Relaxed structures from a DFT study of Co on W's site beside an adatom of H in free-standing monolayer 2H-WS2

They can include metastable forms and reference structures, such as a clean host or a free molecule. Learned potentials proposed many of the starting structures, and made any amorphous part.

A slab (CoHS72W35, net moment 2 μB), relaxed in HSE06:
109
Lattice="18.9535 0 0 -9.4768 16.4142 0 0 0 19" pbc="T T F"
S 12.615 1.826 7.739
S 15.771 1.837 7.709
S -0.004 1.877 7.72
S -1.589 4.602 7.719
S 14.203 4.576 7.739
S 4.697 15.489 7.719
S 7.849 15.479 7.72
S 3.165 1.762 7.847
S 6.309 1.811 7.805
S 9.462 1.823 7.768
S 4.741 4.542 7.786
S 1.591 4.573 7.751
S 7.892 4.556 7.776
S 11.045 4.566 7.758
S -3.166 7.314 7.753
S 0.001 7.309 7.752
S 3.165 7.295 7.764
S 6.321 7.293 7.773
S 9.477 7.302 7.776
S 12.629 7.308 7.768
S -4.743 10.046 7.791
S -1.587 10.043 7.77
S 1.576 10.032 7.76
S 4.742 10.026 7.764
S 7.914 10.038 7.786
S 11.063 10.045 7.805
S 6.312 12.749 7.751
S -3.18 12.778 7.819
S -0.014 12.767 7.77
S 3.147 12.759 7.752
S 9.533 12.792 7.847
S -1.595 15.498 7.791
S 1.559 15.499 7.753
S -6.329 12.798 7.866
S -4.771 15.496 7.866
S -8.092 15.615 8.22
Co 18.515 0.253 9.125
W 9.478 0 9.328
W 12.624 -0.001 9.298
W 7.899 2.736 9.341
W 11.052 2.738 9.312
W 14.205 2.741 9.284
W -1.592 2.776 9.257
W 1.6 2.773 9.321
W -3.164 5.481 9.298
W -0.007 5.48 9.301
W 3.159 5.476 9.328
W 6.317 5.473 9.335
W 9.475 5.472 9.327
W 12.632 5.474 9.312
W -4.738 8.206 9.328
W -1.58 8.21 9.316
W 1.58 8.209 9.317
W 4.738 8.207 9.326
W 7.896 8.207 9.335
W 11.057 8.205 9.341
W 0.002 10.942 9.325
W 3.157 10.941 9.316
W 6.314 10.941 9.328
W 7.875 13.642 9.321
W 1.576 13.677 9.316
W 4.727 13.68 9.301
W 6.277 16.405 9.257
W 4.743 2.735 9.369
W -6.306 10.93 9.378
W -3.153 10.937 9.351
W 9.479 10.939 9.369
W -4.729 13.673 9.42
W -1.571 13.676 9.351
W -3.142 16.41 9.378
W -7.858 13.62 9.504
W -6.248 16.409 9.504
S -0.01 1.769 10.745
S 7.939 15.538 10.745
S 15.795 1.823 10.819
S 6.339 1.836 10.921
S 9.491 1.826 10.885
S 12.642 1.825 10.855
S 3.149 1.876 10.95
S -1.587 4.558 10.851
S 1.56 4.582 10.879
S 4.738 4.579 10.901
S 7.902 4.565 10.892
S 11.061 4.557 10.875
S 14.217 4.553 10.855
S -3.154 7.286 10.873
S -0.002 7.293 10.869
S 3.154 7.301 10.882
S 6.314 7.297 10.89
S 9.474 7.288 10.892
S 12.641 7.282 10.885
S -4.717 10 10.911
S -1.564 10.018 10.89
S 1.583 10.029 10.878
S 4.731 10.032 10.882
S 7.88 10.021 10.901
S 11.056 10.006 10.921
S -3.119 12.743 10.931
S 9.426 12.748 10.95
S 0.019 12.76 10.89
S 3.159 12.769 10.869
S 6.289 12.772 10.879
S -1.542 15.499 10.911
S 1.59 15.502 10.873
S 4.736 15.509 10.851
S -6.255 12.683 11.002
S -4.635 15.489 11.002
H -8.757 15.998 11.139
S -7.595 15.328 11.291

A slab (CoHS72W35, net moment 4 μB), relaxed in HSE06:
109
Lattice="18.9535 0 0 -9.4768 16.4142 0 0 0 19" pbc="T T F"
S -0.02 1.944 7.327
S 1.584 4.613 7.349
S -7.803 15.425 7.327
S -4.689 15.479 7.349
S 3.144 1.815 7.353
S 6.322 1.823 7.357
S 9.482 1.825 7.374
S 12.637 1.823 7.397
S 15.786 1.804 7.42
S -1.598 4.604 7.368
S 4.74 4.563 7.357
S 7.9 4.561 7.37
S 11.056 4.559 7.381
S 14.21 4.56 7.386
S -3.162 7.307 7.374
S 0.001 7.32 7.365
S 3.165 7.314 7.366
S 6.322 7.298 7.374
S 9.476 7.295 7.381
S 12.634 7.294 7.381
S -4.729 10.022 7.374
S -1.571 10.036 7.372
S 1.588 10.042 7.375
S 4.744 10.038 7.386
S 7.898 10.032 7.397
S 11.054 10.025 7.386
S -6.288 12.728 7.368
S -3.137 12.754 7.365
S 0.015 12.768 7.375
S 3.172 12.774 7.399
S 6.322 12.772 7.419
S 9.456 12.769 7.42
S -1.56 15.498 7.366
S 1.589 15.504 7.386
S 4.745 15.503 7.418
S 7.969 15.544 7.609
Co 0.238 0.137 8.817
W 9.478 0.002 8.934
W 4.732 2.731 8.907
W 7.893 2.734 8.925
W 11.05 2.738 8.942
W -1.591 2.792 8.929
W 1.559 2.792 8.894
W -3.167 5.494 8.938
W 0 5.502 8.921
W 3.166 5.486 8.917
W 6.315 5.468 8.925
W 9.474 5.47 8.935
W 12.632 5.474 8.941
W -4.735 8.209 8.937
W -1.577 8.217 8.931
W 1.582 8.218 8.929
W 4.741 8.207 8.934
W 7.896 8.2 8.942
W 11.057 8.202 8.941
W -6.302 10.924 8.938
W -3.149 10.939 8.931
W 0.006 10.946 8.934
W 3.16 10.941 8.946
W -7.854 13.64 8.929
W -4.711 13.663 8.921
W -1.569 13.675 8.929
W 1.579 13.68 8.946
W -6.28 16.368 8.894
W -3.142 16.413 8.917
W 12.624 0 8.961
W 15.724 0.011 9.02
W 14.209 2.748 8.958
W 6.312 10.932 8.961
W 9.484 10.931 8.958
W 7.872 13.612 9.02
W 4.735 13.676 8.977
S 3.132 1.808 10.439
S -0.004 1.878 10.438
S -7.852 15.471 10.438
S 6.305 1.823 10.474
S 9.464 1.826 10.493
S 12.621 1.835 10.511
S 15.796 1.864 10.52
S 4.732 4.548 10.474
S -1.578 4.603 10.492
S 1.585 4.587 10.472
S 7.889 4.555 10.486
S 11.049 4.562 10.498
S 14.211 4.578 10.505
S -3.155 7.31 10.497
S 0.004 7.311 10.489
S 3.16 7.297 10.486
S 6.314 7.283 10.493
S 9.476 7.287 10.498
S 12.637 7.296 10.498
S -4.723 10.026 10.497
S -1.572 10.035 10.493
S 1.578 10.03 10.496
S 4.729 10.013 10.506
S 7.9 10.012 10.511
S 11.071 10.017 10.505
S -6.279 12.746 10.492
S 9.513 12.747 10.52
S -3.143 12.762 10.489
S -0.001 12.765 10.496
S 3.142 12.756 10.514
S -4.711 15.493 10.472
S -1.578 15.502 10.486
S 1.56 15.502 10.506
S 6.281 12.718 10.552
S 4.678 15.494 10.552
S 7.833 15.465 10.627
H 7.092 15.038 11.673

A slab (CoHS72W35), relaxed in HSE06:
109
Lattice="18.9535 0 0 -9.4768 16.4142 0 0 0 19" pbc="T T F"
S 3.178 1.834 7.305
S 6.334 1.825 7.335
S 0.004 1.882 7.304
S -1.59 4.576 7.341
S 1.588 4.603 7.313
S 4.748 4.573 7.335
S 0 7.311 7.344
S 3.166 7.313 7.348
S -6.309 12.749 7.342
S -3.145 12.758 7.345
S -7.845 15.476 7.305
S -4.696 15.488 7.314
S -1.56 15.499 7.348
S 9.487 1.823 7.36
S 12.639 1.812 7.39
S 15.786 1.775 7.421
S 14.211 4.546 7.372
S 7.905 4.564 7.353
S 11.059 4.556 7.367
S -3.164 7.296 7.355
S 6.322 7.305 7.361
S 9.475 7.299 7.367
S 12.632 7.293 7.363
S -4.74 10.026 7.355
S -1.575 10.033 7.352
S 1.588 10.042 7.363
S 4.743 10.044 7.381
S 7.889 10.039 7.392
S 11.042 10.034 7.373
S 0.014 12.768 7.363
S 3.177 12.777 7.402
S 6.33 12.791 7.444
S 9.431 12.782 7.422
S 1.593 15.5 7.381
S 4.765 15.499 7.443
S 8.088 15.612 7.777
Co 0.434 0.25 8.711
W 1.583 2.775 8.85
W 6.328 -0.001 8.894
W 9.475 0 8.921
W 4.744 2.739 8.88
W 7.899 2.736 8.907
W 11.053 2.736 8.931
W 17.352 2.77 8.906
W -3.159 5.476 8.916
W 0.006 5.482 8.893
W 3.163 5.48 8.894
W 6.319 5.472 8.907
W 9.477 5.471 8.92
W 12.635 5.473 8.924
W -4.739 8.207 8.916
W -1.58 8.21 8.909
W 1.58 8.211 8.91
W 4.738 8.206 8.922
W 7.896 8.203 8.932
W 11.057 8.205 8.925
W -6.314 10.94 8.917
W -3.157 10.94 8.909
W 0 10.942 8.918
W 3.155 10.939 8.941
W 11.075 13.641 8.907
W -4.726 13.678 8.894
W -1.575 13.677 8.91
W 1.574 13.677 8.94
W -6.281 16.396 8.85
W 14.208 2.737 8.952
W 6.309 10.931 8.965
W 9.474 10.935 8.953
W 4.731 13.674 8.996
W 3.144 16.412 8.963
W 15.734 0.001 9.066
W 7.869 13.625 9.067
S 0.006 1.754 10.326
S -7.953 15.542 10.327
S 3.149 1.818 10.411
S 1.582 4.557 10.445
S -4.738 15.506 10.446
S 6.308 1.824 10.451
S 9.463 1.826 10.478
S 12.616 1.836 10.508
S 15.801 1.877 10.527
S -1.562 4.578 10.467
S 4.734 4.55 10.451
S 7.892 4.556 10.469
S 11.052 4.564 10.483
S 14.215 4.578 10.488
S -3.155 7.3 10.473
S 0.001 7.294 10.462
S 3.153 7.286 10.468
S 6.313 7.282 10.479
S 9.479 7.288 10.483
S 12.639 7.297 10.48
S -4.732 10.031 10.473
S -1.582 10.029 10.471
S 1.567 10.02 10.482
S 4.721 10.005 10.501
S 7.898 10.007 10.509
S 11.072 10.021 10.489
S 3.127 12.748 10.517
S 9.526 12.744 10.528
S -6.293 12.772 10.468
S -3.159 12.768 10.462
S -0.015 12.761 10.482
S -1.589 15.502 10.467
S 1.548 15.5 10.5
S 6.27 12.702 10.573
S 4.659 15.493 10.572
S 7.807 15.45 10.732
H 6.989 14.978 11.696

A slab (CoHS72W35, charge -1, net moment 1 μB), relaxed in r2SCAN+rVV10:
109
Lattice="19.0199 0 0 -9.5099 16.4717 0 0 0 19" pbc="T T F"
S 3.179 1.834 7.327
S 0.005 1.937 7.299
S 1.596 4.644 7.323
S -4.737 15.539 7.34
S 6.35 1.824 7.358
S 9.522 1.822 7.384
S 12.692 1.813 7.413
S 15.851 1.777 7.435
S -1.596 4.604 7.359
S 4.762 4.586 7.353
S 7.932 4.571 7.375
S 11.102 4.564 7.391
S 14.267 4.558 7.395
S -3.175 7.327 7.378
S 3.177 7.349 7.367
S 6.343 7.324 7.382
S 9.511 7.314 7.391
S 12.681 7.312 7.388
S -0.002 7.351 7.363
S -4.76 10.063 7.381
S -1.584 10.076 7.377
S 1.592 10.085 7.384
S 4.761 10.082 7.4
S 7.913 10.058 7.414
S 11.087 10.055 7.402
S -6.35 12.795 7.365
S -3.168 12.806 7.375
S 0.012 12.816 7.387
S 3.195 12.823 7.424
S 9.463 12.779 7.433
S -7.932 15.538 7.36
S -1.574 15.551 7.375
S 1.605 15.552 7.404
S 6.368 12.834 7.461
S 4.802 15.55 7.461
S 8.162 15.666 7.8
Co 0.427 0.349 8.741
W 4.753 2.746 8.902
W 7.924 2.738 8.933
W -1.603 2.789 8.925
W 1.583 2.818 8.865
W -3.166 5.5 8.942
W 0.008 5.516 8.914
W 3.175 5.509 8.915
W 6.338 5.485 8.931
W 9.512 5.481 8.947
W -4.754 8.236 8.946
W -1.586 8.246 8.936
W 1.586 8.248 8.934
W 4.754 8.237 8.946
W -6.333 10.981 8.949
W -3.172 10.98 8.94
W -0.001 10.986 8.946
W 11.07 13.639 8.945
W -4.761 13.727 8.926
W -1.585 13.725 8.94
W -6.329 16.442 8.88
W -3.175 16.465 8.922
W -0.001 16.467 8.949
W 11.096 2.738 8.958
W 14.27 2.74 8.976
W 12.685 5.483 8.952
W 7.922 8.219 8.959
W 11.098 8.22 8.954
W 3.169 10.979 8.966
W 6.328 10.969 8.988
W 9.504 10.95 8.983
W 1.584 13.724 8.967
W 4.762 13.719 9.018
W 3.17 16.463 8.987
W 7.939 13.642 9.086
W 6.313 16.467 9.078
S -8.059 15.608 10.328
S 0.02 1.807 10.363
S 3.147 1.827 10.433
S 6.321 1.827 10.479
S 9.498 1.826 10.509
S 12.673 1.835 10.536
S 15.873 1.871 10.549
S -1.563 4.6 10.493
S 1.589 4.593 10.473
S 4.745 4.564 10.477
S 7.917 4.564 10.498
S 11.095 4.571 10.513
S 14.273 4.586 10.518
S -3.163 7.327 10.505
S 0.002 7.329 10.491
S 3.165 7.319 10.495
S 6.331 7.3 10.507
S 9.512 7.303 10.515
S 12.688 7.313 10.513
S 4.739 10.042 10.531
S 7.917 10.027 10.539
S 11.115 10.04 10.521
S -4.75 10.066 10.509
S -1.588 10.07 10.504
S 1.574 10.062 10.512
S -6.331 12.817 10.511
S -3.179 12.816 10.494
S -0.014 12.809 10.514
S 3.149 12.796 10.544
S -4.78 15.561 10.481
S -1.601 15.556 10.499
S 1.564 15.553 10.529
S 6.311 12.748 10.599
S 9.554 12.742 10.576
S 4.705 15.547 10.593
S 7.882 15.497 10.747
H 7.043 15.026 11.701

A slab (CoHS72W35, charge -1, net moment 1 μB), relaxed in r2SCAN+rVV10:
109
Lattice="19.0199 0 0 -9.5099 16.4717 0 0 0 19" pbc="T T F"
S 15.836 1.838 7.723
S -0.011 1.936 7.704
S -1.598 4.646 7.718
S 14.254 4.59 7.745
S 4.737 15.541 7.735
S 3.162 1.763 7.847
S 6.322 1.811 7.814
S 9.494 1.823 7.779
S 12.666 1.826 7.751
S 1.595 4.6 7.758
S 4.75 4.552 7.794
S 7.914 4.564 7.786
S 11.083 4.573 7.768
S 0.003 7.35 7.757
S 3.176 7.325 7.774
S 6.338 7.311 7.784
S 9.507 7.317 7.786
S 12.674 7.328 7.775
S -3.178 7.351 7.759
S -4.76 10.085 7.795
S -1.591 10.086 7.778
S 1.586 10.076 7.771
S 4.762 10.064 7.777
S 7.935 10.06 7.801
S 11.106 10.063 7.814
S -3.196 12.825 7.827
S -0.011 12.817 7.781
S 3.172 12.808 7.77
S 6.357 12.799 7.766
S 9.567 12.79 7.846
S 7.934 15.544 7.767
S -1.606 15.551 7.801
S 1.573 15.552 7.768
S -6.368 12.841 7.872
S -4.806 15.546 7.873
S -8.172 15.671 8.249
Co 18.583 0.358 9.147
W 11.092 2.74 9.326
W -1.593 2.824 9.262
W 1.6 2.79 9.329
W 14.262 2.75 9.296
W -3.178 5.513 9.307
W -0.01 5.517 9.309
W 3.166 5.499 9.34
W 6.333 5.483 9.349
W 9.506 5.482 9.341
W 12.678 5.487 9.323
W -4.755 8.238 9.339
W -1.585 8.249 9.327
W 1.587 8.246 9.33
W 4.754 8.236 9.342
W 0.003 10.986 9.34
W 3.174 10.98 9.334
W 6.333 10.983 9.348
W 1.587 13.725 9.334
W 4.763 13.73 9.323
W 0.001 16.467 9.343
W 3.173 16.467 9.316
W 6.322 16.451 9.278
W 4.746 2.737 9.38
W 7.921 2.738 9.354
W 7.92 8.222 9.35
W 11.096 8.221 9.354
W -6.324 10.968 9.388
W -3.166 10.977 9.363
W 9.516 10.953 9.386
W 7.951 13.64 9.352
W -4.759 13.717 9.429
W -1.58 13.723 9.365
W -3.167 16.461 9.389
W 11.09 13.639 9.512
W -6.306 16.459 9.503
S 8.035 15.605 10.74
S -0.029 1.832 10.772
S 15.863 1.835 10.831
S 6.348 1.836 10.936
S 9.521 1.827 10.903
S 12.694 1.829 10.872
S -1.595 4.6 10.868
S 1.561 4.606 10.892
S 4.745 4.586 10.917
S 7.924 4.572 10.909
S 11.101 4.566 10.891
S 14.271 4.569 10.87
S -3.166 7.321 10.888
S -0.002 7.331 10.885
S 3.163 7.329 10.901
S 6.331 7.314 10.909
S 9.507 7.303 10.91
S 12.688 7.301 10.901
S -4.735 10.038 10.927
S 7.904 10.039 10.92
S 11.104 10.025 10.938
S -1.571 10.06 10.907
S 1.59 10.069 10.898
S 4.75 10.067 10.905
S -3.14 12.791 10.945
S 0.018 12.808 10.909
S 3.18 12.817 10.889
S 6.328 12.817 10.912
S -1.557 15.552 10.927
S 1.601 15.557 10.893
S 4.775 15.564 10.877
S 3.142 1.869 10.959
S -6.294 12.728 11.015
S 9.466 12.74 10.986
S -4.681 15.543 11.009
H -8.827 16.067 11.103
S -7.678 15.375 11.296

A slab (CoHS72W35, charge -1, net moment 3 μB), relaxed in r2SCAN+rVV10:
109
Lattice="19.0199 0 0 -9.5099 16.4717 0 0 0 19" pbc="T T F"
S 3.201 1.847 7.332
S 0.009 1.866 7.34
S 1.592 4.611 7.341
S -7.888 15.545 7.34
S -4.72 15.543 7.341
S 6.361 1.831 7.362
S 9.523 1.828 7.386
S 12.687 1.818 7.413
S 15.846 1.777 7.439
S -1.59 4.583 7.37
S 4.767 4.592 7.362
S 7.936 4.581 7.38
S 11.102 4.572 7.395
S 14.267 4.56 7.401
S -3.174 7.318 7.387
S -0.003 7.331 7.374
S 3.172 7.334 7.375
S 6.345 7.332 7.386
S 9.511 7.327 7.394
S 12.679 7.319 7.393
S -4.759 10.062 7.387
S -1.586 10.064 7.382
S 1.585 10.071 7.388
S 4.752 10.072 7.401
S 7.919 10.077 7.413
S 11.083 10.074 7.401
S -6.336 12.802 7.37
S -3.161 12.802 7.374
S 0.005 12.807 7.388
S 3.172 12.811 7.417
S 6.33 12.821 7.443
S 9.463 12.833 7.439
S 1.59 15.549 7.401
S 4.759 15.542 7.443
S -1.571 15.55 7.375
S 8.016 15.608 7.692
Co 0.362 0.207 8.774
W 3.221 0.007 8.886
W 7.931 2.746 8.937
W -1.591 2.767 8.936
W 1.618 2.784 8.886
W 4.768 2.752 8.912
W 0.005 5.496 8.927
W 3.17 5.498 8.926
W 6.344 5.494 8.937
W -1.586 8.236 8.944
W 1.583 8.236 8.942
W -3.17 10.978 8.944
W -0.005 10.977 8.949
W -7.908 13.709 8.936
W -4.746 13.727 8.927
W -1.585 13.723 8.942
W -3.162 16.467 8.926
W 11.095 2.743 8.96
W 14.266 2.74 8.978
W -3.164 5.49 8.951
W 9.513 5.491 8.951
W 12.683 5.49 8.957
W -4.754 8.235 8.952
W 4.751 8.233 8.95
W 7.924 8.236 8.96
W 11.097 8.237 8.957
W -6.337 10.985 8.951
W 3.159 10.972 8.966
W 6.322 10.969 8.983
W 9.507 10.983 8.978
W 1.573 13.72 8.966
W 4.733 13.713 9.008
W -0.004 16.468 8.95
W 3.151 16.461 8.983
W 7.875 13.671 9.058
W 6.267 16.454 9.058
S 0.018 1.742 10.365
S -7.991 15.615 10.365
S 3.18 1.835 10.456
S 6.338 1.83 10.486
S 9.501 1.829 10.511
S 12.668 1.835 10.536
S 15.866 1.856 10.546
S -1.564 4.58 10.505
S 1.589 4.569 10.485
S 4.755 4.572 10.486
S 7.922 4.573 10.503
S 11.094 4.577 10.517
S 14.27 4.584 10.523
S -3.166 7.321 10.511
S 0.001 7.316 10.5
S 3.164 7.311 10.503
S 6.336 7.312 10.511
S 9.512 7.317 10.517
S 12.683 7.322 10.517
S 4.734 10.041 10.53
S -4.752 10.068 10.511
S -1.59 10.062 10.509
S 1.57 10.053 10.516
S 7.924 10.052 10.536
S 11.106 10.065 10.523
S -6.325 12.826 10.505
S -3.173 12.813 10.5
S -0.018 12.803 10.516
S 3.134 12.789 10.544
S 9.541 12.81 10.547
S 1.553 15.55 10.53
S -4.758 15.562 10.485
S -1.596 15.555 10.503
S 6.286 12.75 10.587
S 4.675 15.539 10.588
S 7.833 15.502 10.728
H 6.986 15.013 11.668

A slab (CoHS72W35, charge -1, net moment 3 μB), relaxed in r2SCAN+rVV10:
109
Lattice="19.0199 0 0 -9.5099 16.4717 0 0 0 19" pbc="T T F"
S 0.022 1.934 7.733
S 7.84 15.48 7.721
S 6.334 1.824 7.83
S 9.503 1.828 7.796
S 12.677 1.825 7.769
S 15.869 1.82 7.751
S -1.582 4.627 7.758
S 1.607 4.592 7.799
S 4.759 4.567 7.821
S 7.924 4.572 7.808
S 11.093 4.576 7.789
S 14.268 4.581 7.77
S -3.173 7.341 7.786
S 0.005 7.339 7.789
S 3.176 7.325 7.803
S 6.344 7.318 7.811
S 9.512 7.323 7.808
S 12.678 7.328 7.797
S -4.763 10.083 7.814
S -1.594 10.079 7.8
S 1.58 10.068 7.797
S 4.753 10.057 7.802
S 7.934 10.066 7.819
S 11.097 10.074 7.83
S -3.195 12.825 7.836
S -0.016 12.811 7.799
S 3.155 12.796 7.787
S 6.334 12.781 7.795
S 1.565 15.548 7.785
S 4.711 15.527 7.755
S -1.604 15.554 7.813
S 3.184 1.794 7.863
S -6.363 12.844 7.87
S 9.549 12.816 7.858
S -4.795 15.56 7.871
S -8.069 15.641 8.105
Co 18.711 0.177 9.134
W 11.103 2.74 9.345
W 14.278 2.737 9.316
W -1.549 2.79 9.294
W -3.169 5.501 9.335
W 0.001 5.509 9.345
W 12.688 5.486 9.346
W 4.738 13.716 9.342
W 6.318 16.417 9.292
W 3.161 16.465 9.333
W 4.762 2.749 9.402
W 7.933 2.744 9.373
W 1.619 2.777 9.374
W 3.174 5.505 9.372
W 6.345 5.491 9.375
W 9.515 5.487 9.363
W -4.754 8.238 9.36
W -1.584 8.244 9.354
W 1.586 8.242 9.36
W 4.754 8.236 9.369
W 7.927 8.231 9.374
W 11.1 8.23 9.373
W -6.333 10.978 9.398
W -3.17 10.981 9.378
W -0.004 10.983 9.362
W 3.164 10.976 9.359
W 6.328 10.969 9.37
W 9.509 10.973 9.4
W -4.759 13.728 9.428
W -1.585 13.726 9.378
W 1.577 13.721 9.353
W 7.914 13.681 9.366
W -3.164 16.467 9.398
W -0.001 16.469 9.359
W 3.21 0.018 9.494
W 11.098 13.684 9.492
S 0.001 1.838 10.85
S 15.887 1.807 10.84
S 7.923 15.558 10.837
S 9.53 1.828 10.921
S 12.703 1.826 10.891
S -1.586 4.581 10.894
S 1.579 4.605 10.928
S 4.76 4.594 10.945
S 7.937 4.576 10.932
S 11.11 4.566 10.912
S 14.279 4.556 10.892
S -3.166 7.316 10.912
S -0.003 7.327 10.917
S 3.166 7.331 10.932
S 6.34 7.321 10.935
S 9.515 7.31 10.932
S 12.69 7.304 10.921
S -4.743 10.047 10.941
S -1.58 10.061 10.929
S 1.581 10.068 10.924
S 4.744 10.064 10.932
S 7.911 10.053 10.943
S 0.007 12.808 10.928
S 3.163 12.81 10.915
S 6.312 12.803 10.923
S -1.562 15.555 10.941
S 1.592 15.555 10.91
S 4.748 15.553 10.891
S 6.362 1.837 10.952
S 3.174 1.876 10.985
S 11.098 10.044 10.951
S -6.306 12.757 11.007
S -3.15 12.799 10.955
S 9.47 12.786 10.981
S -4.689 15.554 11.008
H -8.841 16.099 11.138
S -7.678 15.414 11.279

A slab (CoHS72W35, charge -1, net moment 5 μB), relaxed in r2SCAN+rVV10:
109
Lattice="19.0199 0 0 -9.5099 16.4717 0 0 0 19" pbc="T T F"
S 6.345 1.829 7.349
S 1.588 4.599 7.344
S 4.757 4.579 7.349
S -4.732 15.546 7.344
S 3.172 1.83 7.352
S 9.513 1.829 7.355
S 12.682 1.825 7.368
S 15.854 1.816 7.383
S 0.003 1.874 7.357
S -1.589 4.591 7.356
S 7.927 4.576 7.354
S 11.097 4.574 7.359
S 14.265 4.571 7.363
S -3.172 7.323 7.356
S -0.002 7.33 7.351
S 3.17 7.327 7.35
S 6.341 7.323 7.355
S 9.51 7.322 7.36
S 12.68 7.32 7.36
S -4.753 10.062 7.356
S -1.585 10.065 7.352
S 1.583 10.067 7.353
S 4.75 10.063 7.359
S 7.923 10.068 7.369
S 11.092 10.067 7.364
S -6.328 12.799 7.357
S -3.162 12.804 7.351
S 0 12.807 7.353
S 3.165 12.807 7.365
S 6.324 12.801 7.366
S 9.5 12.82 7.383
S -7.885 15.536 7.357
S 4.738 15.546 7.365
S -1.579 15.552 7.35
S 1.581 15.552 7.358
S 7.964 15.578 7.536
Co 0.143 0.081 8.909
W 4.758 2.746 8.91
W 7.926 2.744 8.914
W 11.092 2.744 8.922
W 14.265 2.746 8.932
W -1.583 2.772 8.921
W 1.602 2.781 8.91
W -3.17 5.499 8.922
W 0.002 5.505 8.915
W 3.171 5.501 8.912
W 6.34 5.491 8.914
W 9.51 5.49 8.919
W 12.68 5.49 8.922
W -4.753 8.236 8.92
W -1.585 8.24 8.917
W 1.583 8.24 8.915
W 4.752 8.234 8.918
W 7.923 8.233 8.923
W 11.096 8.234 8.923
W -6.332 10.975 8.923
W -3.166 10.978 8.917
W -0.002 10.979 8.917
W 3.162 10.974 8.922
W 6.324 10.971 8.932
W 9.512 10.979 8.933
W -7.9 13.713 8.922
W -4.74 13.719 8.915
W -1.582 13.722 8.915
W 1.575 13.722 8.922
W 4.74 13.717 8.938
W -6.3 16.466 8.91
W -3.16 16.466 8.912
W -0.003 16.469 8.918
W 3.154 16.461 8.932
W 15.765 -0.001 8.96
W 7.883 13.652 8.96
S 3.173 1.831 10.467
S 6.341 1.829 10.474
S 9.505 1.829 10.48
S 12.671 1.831 10.489
S 15.856 1.846 10.494
S 0.013 1.862 10.46
S -1.581 4.595 10.484
S 1.591 4.596 10.479
S 4.755 4.575 10.474
S 7.923 4.573 10.477
S 11.093 4.575 10.483
S 14.264 4.581 10.487
S -3.168 7.326 10.483
S 0 7.329 10.48
S 3.167 7.322 10.479
S 6.337 7.316 10.48
S 9.51 7.317 10.483
S 12.681 7.32 10.483
S -4.749 10.063 10.484
S -1.584 10.065 10.481
S 1.578 10.062 10.482
S 4.741 10.051 10.488
S 7.922 10.057 10.49
S 11.101 10.06 10.488
S -6.32 12.804 10.485
S -3.162 12.806 10.48
S -0.006 12.806 10.482
S 3.149 12.799 10.489
S 6.299 12.773 10.518
S 9.528 12.807 10.495
S 4.701 15.539 10.518
S 7.888 15.535 10.494
S -7.89 15.55 10.461
S -4.733 15.55 10.479
S -1.584 15.552 10.479
S 1.566 15.55 10.487
H 7.277 15.182 11.656

A slab (CoHS72W35, charge -1, net moment 1 μB), relaxed in HSE06:
109
Lattice="18.9535 0 0 -9.4768 16.4142 0 0 0 19" pbc="T T F"
S 3.171 1.829 7.334
S 0.005 1.942 7.304
S 1.593 4.63 7.332
S -4.72 15.486 7.346
S 6.33 1.819 7.365
S 9.49 1.817 7.391
S 12.649 1.807 7.419
S 15.799 1.771 7.443
S 11.064 4.548 7.396
S 14.218 4.543 7.4
S -1.589 4.597 7.364
S 4.747 4.572 7.36
S 7.906 4.556 7.382
S -3.163 7.305 7.383
S 0 7.328 7.369
S 3.168 7.325 7.373
S 6.322 7.299 7.388
S 9.478 7.288 7.396
S 12.638 7.287 7.393
S -4.741 10.029 7.386
S -1.578 10.043 7.382
S 4.745 10.046 7.405
S 7.886 10.022 7.42
S 11.051 10.019 7.406
S 1.588 10.052 7.39
S 9.431 12.731 7.437
S -6.328 12.75 7.373
S -3.156 12.764 7.38
S 0.012 12.773 7.393
S 3.185 12.78 7.43
S -7.904 15.483 7.363
S -1.568 15.498 7.381
S 1.599 15.499 7.411
S 6.348 12.788 7.467
S 4.783 15.496 7.466
S 8.134 15.614 7.808
Co 0.423 0.343 8.737
W 4.738 2.738 8.905
W 7.898 2.729 8.935
W -1.592 2.788 8.923
W 1.583 2.808 8.868
W -3.156 5.485 8.943
W 0.009 5.501 8.916
W 3.166 5.493 8.917
W 6.318 5.466 8.933
W 9.48 5.462 8.948
W -4.736 8.209 8.947
W -1.579 8.22 8.937
W 1.582 8.221 8.936
W 4.739 8.21 8.947
W -6.309 10.941 8.95
W -3.16 10.943 8.941
W 0 10.949 8.947
W 11.027 13.595 8.944
W -4.744 13.681 8.927
W -1.579 13.678 8.941
W -6.305 16.39 8.882
W -3.162 16.409 8.924
W 11.059 2.729 8.959
W 14.221 2.732 8.976
W 12.642 5.465 8.953
W 7.896 8.19 8.959
W 11.061 8.191 8.955
W 3.159 10.941 8.967
W 6.307 10.929 8.988
W 9.474 10.91 8.983
W 1.579 13.677 8.968
W 4.746 13.673 9.019
W 0 16.411 8.951
W 3.159 16.407 8.989
W 7.916 13.59 9.087
W 6.287 16.406 9.08
S -8.03 15.559 10.326
S 0.016 1.812 10.36
S 3.138 1.821 10.432
S 6.301 1.822 10.477
S 9.466 1.821 10.506
S 12.63 1.83 10.532
S 15.822 1.868 10.542
S 7.891 4.549 10.495
S -1.558 4.591 10.489
S 1.586 4.58 10.47
S 4.73 4.55 10.475
S 11.057 4.556 10.51
S 14.224 4.571 10.514
S -3.152 7.305 10.502
S 0.003 7.307 10.489
S 3.156 7.296 10.493
S 6.31 7.276 10.504
S 9.48 7.277 10.512
S 12.645 7.288 10.509
S -4.732 10.033 10.506
S -1.582 10.036 10.5
S 1.57 10.029 10.509
S 4.723 10.008 10.527
S 7.891 9.991 10.535
S 11.078 10.004 10.517
S -6.311 12.773 10.505
S -3.168 12.773 10.491
S -0.013 12.766 10.511
S 3.139 12.752 10.54
S -4.762 15.508 10.477
S -1.595 15.503 10.496
S 1.558 15.499 10.526
S 6.29 12.702 10.595
S 9.526 12.693 10.572
S 4.686 15.491 10.593
S 7.853 15.438 10.735
H 7.026 14.973 11.696
